Relaxed crystal structures

Rb2NaLu3F12 (P21/m), relaxed in r2SCAN:
{"group": "P2_1/m", "cell": {"a": 7.478, "b": 8.12, "c": 10.587, "beta": 89.89}, "sites": [["Rb", "2e", 0.0328, 0.25, 0.5984], ["Rb", "2e", 0.5289, 0.25, 0.8791], ["Na", "2e", 0.8381, 0.25, 0.2877], ["Lu", "2a", 0, 0, 0], ["Lu", "2d", 0.5, 0, 0.5], ["Lu", "2e", 0.3388, 0.25, 0.2104], ["F", "4f", 0.2623, 0.0815, 0.0607], ["F", "4f", 0.9228, 0.0012, 0.1889], ["F", "4f", 0.7596, 0.071, 0.452], ["F", "4f", 0.424, 0.0265, 0.3048], ["F", "2e", 0.9143, 0.25, 0.9752], ["F", "2e", 0.4282, 0.25, 0.541], ["F", "2e", 0.1322, 0.25, 0.3398], ["F", "2e", 0.6004, 0.25, 0.1438]]}

RbNaHfF6 (Pna21), relaxed in r2SCAN:
{"group": "Pna2_1", "cell": {"a": 11.797, "b": 6.26, "c": 8.303}, "sites": [["Rb", "4a", 0.4625, 0.0369, 0.25], ["Na", "4a", 0.3543, 0.5523, 0.0011], ["Hf", "4a", 0.3584, 0.5465, 0.5017], ["F", "4a", 0.5073, 0.7031, 0.4717], ["F", "4a", 0.214, 0.3883, 0.5394], ["F", "4a", 0.4584, 0.2892, 0.5377], ["F", "4a", 0.2864, 0.8256, 0.4478], ["F", "4a", 0.3654, 0.6283, 0.7341], ["F", "4a", 0.3569, 0.4672, 0.2681]]}

RbSrHfF7 (Cmcm), relaxed in r2SCAN:
{"group": "Cmcm", "cell": {"a": 7.175, "b": 11.351, "c": 8.776}, "sites": [["Rb", "4a", 0, 0, 0], ["Sr", "4c", 0, 0.6835, 0.25], ["Hf", "4c", 0, 0.295, 0.25], ["F", "4c", 0, 0.4741, 0.25], ["F", "8g", 0.2786, 0.3492, 0.25], ["F", "8g", 0.1678, 0.1436, 0.25], ["F", "8f", 0, 0.2831, 0.0216]]}

RbLiHfF6 (Pnma), relaxed in r2SCAN:
{"group": "Pnma", "cell": {"a": 11.107, "b": 7.592, "c": 6.718}, "sites": [["Rb", "4b", 0, 0, 0.5], ["Li", "4c", 0.3402, 0.75, 0.4992], ["Hf", "4c", 0.3513, 0.25, 0.56], ["F", "4c", 0.5222, 0.25, 0.67], ["F", "4c", 0.1832, 0.25, 0.4646], ["F", "4c", 0.42, 0.25, 0.2882], ["F", "4c", 0.3033, 0.25, 0.852], ["F", "8d", 0.3509, 0.5133, 0.5838]]}

RbLuF4 (Pnma), relaxed in r2SCAN:
{"group": "Pnma", "cell": {"a": 13.299, "b": 8.214, "c": 8.451}, "sites": [["Rb", "4c", 0.4745, 0.25, 0.3744], ["Rb", "4c", 0.4895, 0.25, 0.8771], ["Lu", "8d", 0.247, 0.0009, 0.1268], ["F", "8d", 0.2544, 0.0491, 0.3768], ["F", "4c", 0.2054, 0.25, 0.0842], ["F", "4c", 0.2145, 0.25, 0.6701], ["F", "8d", 0.4005, 0.0557, 0.1146], ["F", "8d", 0.093, 0.9473, 0.1362]]}

RbNa2LuF6 (P42/n), relaxed in r2SCAN:
{"group": "P4_2/n", "origin": 2, "cell": {"a": 8.501, "c": 8.593}, "sites": [["Rb", "4e", 0.25, 0.75, 0.7735], ["Na", "2a", 0.25, 0.25, 0.25], ["Na", "2b", 0.25, 0.25, 0.75], ["Na", "4c", 0, 0, 0], ["Lu", "4d", 0, 0, 0.5], ["F", "8g", 0.9465, 0.562, 0.2358], ["F", "8g", 0.7628, 0.953, 0.5711], ["F", "8g", 0.7427, 0.0451, 0.9664]]}

RbNa2LuF6 (P42), relaxed in r2SCAN:
{"group": "P4_2", "cell": {"a": 8.494, "c": 8.585}, "sites": [["Rb", "2a", 0, 0, 0.7735], ["Rb", "2b", 0.5, 0.5, 0.226], ["Na", "2c", 0, 0.5, 0.2475], ["Na", "2c", 0, 0.5, 0.7996], ["Na", "4d", 0.7485, 0.2469, 0.0037], ["Lu", "4d", 0.7546, 0.2537, 0.5026], ["F", "4d", 0.6949, 0.8127, 0.2393], ["F", "4d", 0.8019, 0.6899, 0.7674], ["F", "4d", 0.5142, 0.1988, 0.5639], ["F", "4d", 0.9889, 0.2958, 0.4241], ["F", "4d", 0.494, 0.2968, 0.9658], ["F", "4d", 0.0085, 0.2061, 0.0333]]}

Rb5Na7Lu4F24 (P2), relaxed in r2SCAN:
{"group": "P2", "cell": {"a": 8.578, "b": 8.614, "c": 8.594, "beta": 89.86}, "sites": [["Rb", "1a", 0, 0.77, 0], ["Rb", "1a", 0, 0.2622, 0], ["Rb", "1d", 0.5, 0.2312, 0.5], ["Rb", "1d", 0.5, 0.726, 0.5], ["Rb", "1c", 0.5, 0.7725, 0], ["Na", "1c", 0.5, 0.2457, 0], ["Na", "1b", 0, 0.7455, 0.5], ["Na", "1b", 0, 0.3009, 0.5], ["Na", "2e", 0.2459, 0.0026, 0.7466], ["Na", "2e", 0.7513, 0.4961, 0.75], ["Lu", "2e", 0.2458, 0.4942, 0.75], ["Lu", "2e", 0.7574, 0.0032, 0.7396], ["F", "2e", 0.8144, 0.2398, 0.6952], ["F", "2e", 0.7244, 0.7369, 0.2193], ["F", "2e", 0.7154, 0.7602, 0.7691], ["F", "2e", 0.8034, 0.2588, 0.3075], ["F", "2e", 0.1872, 0.5425, 0.5119], ["F", "2e", 0.5184, 0.0643, 0.7964], ["F", "2e", 0.2977, 0.4298, 0.9858], ["F", "2e", 0.9916, 0.9339, 0.6994], ["F", "2e", 0.3037, 0.9735, 0.4955], ["F", "2e", 0.4896, 0.472, 0.708], ["F", "2e", 0.2124, 0.0215, 0.0134], ["F", "2e", 0.0064, 0.5208, 0.8036]]}

Rb5Na7Lu4F24 (P1), relaxed in r2SCAN:
{"group": "P1", "cell": {"a": 6.09, "b": 6.074, "c": 17.197, "alpha": 90.95, "beta": 90.32, "gamma": 90.56}, "sites": [["Lu", "1a", 0, 0, 0], ["Lu", "1a", 0.5194, 0.4882, 0.2303], ["Lu", "1a", 0.0106, -0.0057, 0.4802], ["Lu", "1a", 0.5086, 0.4961, 0.7389], ["Na", "1a", 0.5048, 0.4983, -0.0032], ["Na", "1a", -0.0087, 0.0075, 0.2318], ["Na", "1a", 0.5138, 0.4905, 0.4787], ["Na", "1a", 0.0084, -0.003, 0.7399], ["Na", "1a", 0.4783, 0.9747, 0.1053], ["Na", "1a", 1.0577, 0.5453, 0.1145], ["Na", "1a", 0.5371, 0.0107, 0.3702], ["Rb", "1a", 0.0326, 0.5086, 0.355], ["Rb", "1a", 0.5076, 0.9883, 0.6127], ["Rb", "1a", 1.0029, 0.4885, 0.6138], ["Rb", "1a", 0.5118, 0.0041, 0.8613], ["Rb", "1a", 0.0175, 0.5081, 0.8686], ["F", "1a", 0.1023, -0.0649, 0.1148], ["F", "1a", 0.9807, 1.0238, 0.876], ["F", "1a", 0.6889, 0.1578, 0.0117], ["F", "1a", 0.2858, 0.809, 0.975], ["F", "1a", 0.1748, 0.3049, 1.0092], ["F", "1a", 0.8246, 0.6949, 0.0053], ["F", "1a", 0.4404, 0.6052, 0.1184], ["F", "1a", 0.5457, 0.3824, 0.3485], ["F", "1a", 0.8282, 0.6542, 0.2196], ["F", "1a", 0.205, 0.3282, 0.219], ["F", "1a", 0.3735, 0.7787, 0.2801], ["F", "1a", 0.6721, 0.1876, 0.1944], ["F", "1a", 0.0336, -0.0227, 0.6038], ["F", "1a", 0.9264, 1.0045, 0.3597], ["F", "1a", 0.7256, 0.1891, 0.4935], ["F", "1a", 0.3061, 0.813, 0.461], ["F", "1a", 0.2092, 0.2819, 0.4823], ["F", "1a", 0.8136, 0.7048, 0.4851], ["F", "1a", 0.4913, 0.5087, 0.6151], ["F", "1a", 0.5263, 0.4822, 0.8628], ["F", "1a", 0.7524, 0.7441, 0.7392], ["F", "1a", 0.2649, 0.2483, 0.7395], ["F", "1a", 0.2621, 0.738, 0.7466], ["F", "1a", 0.753, 0.2526, 0.73]]}

Rb5Na7Lu4F24 (P21), relaxed in r2SCAN:
{"group": "P2_1", "cell": {"a": 6.048, "b": 6.084, "c": 34.288, "beta": 90.03}, "sites": [["Rb", "2a", 0.2516, 0.9777, 0.2436], ["Rb", "2a", 0.745, 0.48, 0.2419], ["Rb", "2a", 0.2483, -0.0137, 0.3699], ["Rb", "2a", 0.7501, 0.4875, 0.37], ["Rb", "2a", 0.2505, -0.0084, 0.5001], ["Na", "2a", 0.263, 0.9768, -0.0073], ["Na", "2a", 0.2698, 0.0445, 0.1238], ["Na", "2a", 0.7107, 0.5506, 0.1155], ["Na", "2a", 0.7659, 0.0147, 0.0568], ["Na", "2a", 0.2504, 0.5012, 0.1753], ["Na", "2a", 0.7499, -0.0139, 0.305], ["Na", "2a", 0.2499, 0.4888, 0.4351], ["Lu", "2a", 0.2362, 0.5215, 0.058], ["Lu", "2a", 0.7501, 0.0022, 0.1744], ["Lu", "2a", 0.2478, 0.4856, 0.3055], ["Lu", "2a", 0.7493, -0.011, 0.435], ["F", "2a", 0.1085, 0.6159, 0.0024], ["F", "2a", 0.3517, 0.4163, 0.1137], ["F", "2a", 0.5473, 0.6877, 0.0517], ["F", "2a", 0.9235, 0.3678, 0.0699], ["F", "2a", 0.098, 0.8253, 0.0787], ["F", "2a", 0.4132, 0.2472, 0.0336], ["F", "2a", 0.7789, -0.0029, 0.2368], ["F", "2a", 0.643, 0.96, 0.1164], ["F", "2a", 0.452, 0.1818, 0.183], ["F", "2a", 0.059, 0.8336, 0.1692], ["F", "2a", 0.9247, 0.3025, 0.1655], ["F", "2a", 0.5755, 0.6965, 0.1793], ["F", "2a", 0.2265, 0.4928, 0.2433], ["F", "2a", 0.2614, 0.487, 0.3676], ["F", "2a", 0.5039, 0.7212, 0.3035], ["F", "2a", 0.9952, 0.2488, 0.3079], ["F", "2a", 0.0116, 0.7394, 0.3082], ["F", "2a", 0.485, 0.232, 0.3036], ["F", "2a", 0.7567, -0.0117, 0.4972], ["F", "2a", 0.7395, -0.0117, 0.3729], ["F", "2a", 0.5345, 0.2623, 0.436], ["F", "2a", 0.9654, 0.7162, 0.4339], ["F", "2a", 0.0232, 0.2042, 0.4339], ["F", "2a", 0.4756, 0.7738, 0.4361]]}
